Relaxed structures from a DFT study of the aqueous equilibrium C4H8NO4⁺ ⇌ C4H7NO4 + H⁺; ligand, in any protonation state: iminodiacetate

They can include metastable forms and fragments. Learned potentials proposed many of the starting structures.

A dissolved species (4 C, 8 H, 1 N and 4 O atoms, charge +1, singlet), relaxed in B3LYP-D4 in a continuum of water:
17
pbc="F F F"
N -0.578 0.054 -0.559
C -1.263 -0.804 0.444
C -0.368 -1.951 0.863
O 0.649 -2.254 0.274
O -0.852 -2.585 1.919
C 0.418 0.999 0.011
C 1.103 1.768 -1.097
O 0.882 1.591 -2.277
O 1.967 2.646 -0.61
H -1.295 0.587 -1.073
H -2.168 -1.219 -0.022
H -1.561 -0.193 1.306
H -0.101 1.69 0.69
H 1.166 0.436 0.585
H -0.123 -0.548 -1.264
H -0.283 -3.347 2.147
H 2.406 3.13 -1.337

A dissolved species (4 C, 8 H, 1 N and 4 O atoms, charge +1, singlet), relaxed in B3LYP-D4 in a continuum of water:
17
pbc="F F F"
N 0.26 0.954 -0.259
C 1.212 -0.181 -0.407
C 0.896 -0.98 -1.654
O 0.123 -0.607 -2.512
O 1.588 -2.107 -1.694
C -1.086 0.628 0.285
C -1.031 0.476 1.791
O -0.068 0.78 2.462
O -2.171 0.001 2.269
H 0.136 1.404 -1.179
H 1.183 -0.813 0.488
H 2.226 0.234 -0.505
H -1.473 -0.28 -0.193
H -1.763 1.461 0.042
H 0.699 1.667 0.345
H 1.404 -2.59 -2.524
H -2.135 -0.049 3.245

A dissolved species (4 C, 8 H, 1 N and 4 O atoms, charge +1, singlet), relaxed in B3LYP-D4 in a continuum of water:
17
pbc="F F F"
N -0.488 0.071 -0.49
C -1.192 -0.733 0.545
C -0.296 -1.835 1.07
O 0.749 -2.157 0.542
O -0.812 -2.41 2.144
C 0.473 1.073 0.054
C 1.208 1.853 -1.016
O 2.014 2.713 -0.733
O 0.882 1.497 -2.251
H -1.198 0.553 -1.06
H -2.074 -1.194 0.077
H -1.531 -0.072 1.354
H -0.087 1.778 0.684
H 1.214 0.556 0.677
H 0.001 -0.57 -1.135
H -0.243 -3.146 2.442
H 1.38 2.024 -2.906

A dissolved species (4 C, 8 H, 1 N and 4 O atoms, charge +1, singlet), relaxed in B3LYP-D4 in a continuum of water:
17
pbc="F F F"
N 0.089 0.964 -0.096
C 1.104 -0.081 -0.405
C 0.863 -0.663 -1.782
O 0.089 -0.184 -2.584
O 1.62 -1.726 -1.998
C -1.253 0.483 0.345
C -1.288 -0.047 1.764
O -2.215 -0.711 2.174
O -0.242 0.326 2.49
H -0.047 1.546 -0.938
H 1.085 -0.863 0.365
H 2.097 0.391 -0.392
H -1.606 -0.291 -0.346
H -1.944 1.338 0.292
H 0.478 1.601 0.616
H 1.48 -2.062 -2.906
H -0.309 -0.02 3.402

A dissolved species (4 C, 8 H, 1 N and 4 O atoms, charge +1, singlet), relaxed in B3LYP-D4 in a continuum of water:
17
pbc="F F F"
N 0.438 0.112 -0.659
C 1.491 -0.357 0.279
C 1.422 0.403 1.587
O 2.209 -0.138 2.503
O 0.746 1.398 1.749
C -0.92 -0.434 -0.397
C -1.921 0.179 -1.351
O -1.641 1.041 -2.158
O -3.128 -0.341 -1.184
H 0.724 -0.14 -1.617
H 2.47 -0.165 -0.184
H 1.385 -1.438 0.438
H -1.211 -0.204 0.637
H -0.89 -1.525 -0.522
H -3.764 0.073 -1.801
H 0.405 1.145 -0.645
H 2.186 0.391 3.325

A dissolved species (4 C, 8 H, 1 N and 4 O atoms, charge +1, singlet), relaxed in B3LYP-D4 in a continuum of water:
17
pbc="F F F"
N 0.529 -0.207 -0.386
C 1.14 -0.1 0.967
C 0.712 1.182 1.649
O 1.06 1.191 2.926
O 0.148 2.09 1.075
C -0.894 -0.652 -0.389
C -1.499 -0.743 -1.773
O -2.65 -1.085 -1.942
O -0.655 -0.417 -2.743
H 1.094 -0.868 -0.94
H 2.233 -0.082 0.847
H 0.867 -0.981 1.562
H -1.488 0.054 0.205
H -0.944 -1.642 0.086
H -1.086 -0.489 -3.617
H 0.614 0.704 -0.865
H 0.819 2.044 3.337

A dissolved species with 12 outer waters (4 C, 32 H, 1 N and 16 O atoms, charge +1, singlet), relaxed in B3LYP-D4 in a continuum of water:
53
pbc="F F F"
N 0.131 -0.12 -0.15
C 1.276 -0.848 -0.738
C 0.914 -1.496 -2.058
O -0.187 -1.354 -2.576
O 1.907 -2.186 -2.556
C -0.896 -0.927 0.543
C -0.43 -1.357 1.918
O 0.689 -1.091 2.34
O -1.353 -2.005 2.579
H -0.334 0.452 -0.898
H 1.648 -1.604 -0.036
H 2.085 -0.127 -0.915
H -1.168 -1.803 -0.059
H -1.795 -0.307 0.658
H 0.49 0.614 0.517
H 1.701 -2.619 -3.468
H -1.074 -2.239 3.539
O 0.802 2.102 1.348
H -0.004 2.612 1.096
H 0.853 2.11 2.335
O 1.16 -0.526 4.966
H 2.051 -0.745 5.281
H 1.135 -0.806 4.021
O 1.48 -3.34 -4.817
H 0.557 -3.071 -5.061
H 2.051 -2.982 -5.516
O 0.9 2.136 4.1
H 1.036 1.243 4.493
H 1.622 2.679 4.452
O 1.679 2.02 -2.876
H 2.148 2.142 -2.012
H 1.961 1.149 -3.195
O -0.891 1.784 -1.972
H 0.006 1.922 -2.369
H -1.007 2.471 -1.279
O -3.648 1.688 0.548
H -3.547 1.118 -0.254
H -3.608 1.077 1.299
O -1.043 -2.367 -5.016
H -0.85 -1.996 -4.126
H -1.753 -3.012 -4.876
O -3.214 0.313 -1.814
H -2.354 0.752 -2.002
H -2.988 -0.619 -1.675
O -1.449 3.272 0.311
H -2.28 2.753 0.477
H -1.693 4.206 0.39
O -0.788 -2.497 5.052
H -0.403 -3.374 5.209
H -0.066 -1.854 5.249
O 2.85 2.475 -0.438
H 2.157 2.354 0.257
H 3.538 1.828 -0.221

A dissolved species with 12 outer waters (4 C, 32 H, 1 N and 16 O atoms, charge +1, singlet), relaxed in B3LYP-D4 in a continuum of water:
53
pbc="F F F"
N 0.269 0.269 -0.369
C 0.573 -1.164 -0.563
C -0.066 -1.752 -1.804
O -0.712 -1.082 -2.605
O 0.162 -3.032 -1.905
C -1.122 0.632 -0.016
C -1.436 0.325 1.434
O -0.614 -0.199 2.18
O -2.639 0.693 1.776
H 0.566 0.815 -1.222
H 0.259 -1.737 0.318
H 1.665 -1.266 -0.655
H -1.833 0.118 -0.675
H -1.239 1.713 -0.176
H 0.905 0.65 0.379
H -0.234 -3.468 -2.753
H -2.844 0.552 2.788
O 2.002 1.654 1.303
H 1.877 2.496 0.803
H 1.841 1.854 2.258
O 1.612 2.175 3.98
H 0.886 1.625 4.356
H 1.344 3.092 4.145
O -0.244 1.046 -4.467
H 0.207 0.71 -5.257
H -0.443 0.251 -3.935
O -3.183 0.484 4.251
H -2.3 0.49 4.684
H -3.584 -0.394 4.47
O 4.069 0.172 0.325
H 3.927 -0.739 0.624
H 3.341 0.697 0.743
O -0.434 0.465 4.823
H -0.472 0.077 3.917
H -0.101 -0.242 5.397
O -2.395 -2.129 -4.602
H -2.228 -1.666 -5.438
H -1.848 -1.66 -3.936
O 3.755 0.511 -2.373
H 3.698 -0.362 -2.789
H 3.885 0.329 -1.407
O 1.366 1.825 -2.374
H 2.234 1.353 -2.459
H 0.874 1.663 -3.211
O -0.82 -4.235 -3.95
H -1.425 -3.568 -4.366
H -0.14 -4.424 -4.616
O 1.595 3.753 -0.432
H 0.749 4.206 -0.297
H 1.447 3.159 -1.207
O -4.387 -1.924 4.78
H -4.454 -2.131 5.725
H -3.908 -2.678 4.4

A dissolved species with 12 outer waters (4 C, 32 H, 1 N and 16 O atoms, charge +1, singlet), relaxed in B3LYP-D4 in a continuum of water:
53
pbc="F F F"
N 1.215 -0.34 -0.374
C 2.056 -1.556 -0.448
C 1.772 -2.362 -1.7
O 0.812 -2.139 -2.428
O 2.653 -3.305 -1.904
C -0.214 -0.511 -0.031
C -0.423 -0.745 1.449
O 0.495 -0.894 2.24
O -1.701 -0.756 1.76
H 1.286 0.18 -1.295
H 1.897 -2.185 0.439
H 3.109 -1.242 -0.453
H -0.647 -1.34 -0.604
H -0.745 0.407 -0.319
H 1.625 0.343 0.305
H 2.49 -3.789 -2.802
H -1.902 -0.824 2.762
O -4.302 1.233 3.818
H -5.229 0.949 3.816
H -4.08 1.403 2.872
O -3.288 1.566 1.261
H -2.779 0.734 1.2
H -3.833 1.603 0.46
O -1.639 3.682 1.94
H -1.209 4 1.13
H -2.224 2.947 1.64
O 1.524 1.244 -2.6
H 0.942 1.956 -2.253
H 1.093 0.86 -3.391
O 0.17 3.056 -0.959
H 0.718 2.713 -0.214
H -0.719 2.707 -0.791
O 2.345 -2.353 -5.914
H 1.728 -1.661 -5.577
H 2.036 -2.556 -6.81
O 0.549 2.674 3.319
H 0.308 1.89 3.864
H -0.289 2.997 2.911
O 0.108 0.326 4.759
H 0.415 -0.197 3.991
H -0.839 0.075 4.801
O 0.659 -0.506 -4.658
H -0.225 -0.443 -5.052
H 0.56 -1.116 -3.897
O 1.807 1.988 1.045
H 2.693 2.379 1.055
H 1.399 2.21 1.929
O -2.45 -0.679 4.228
H -3.204 -0.031 4.162
H -2.81 -1.487 4.626
O 2.39 -4.445 -4.184
H 2.332 -3.712 -4.855
H 1.565 -4.945 -4.274
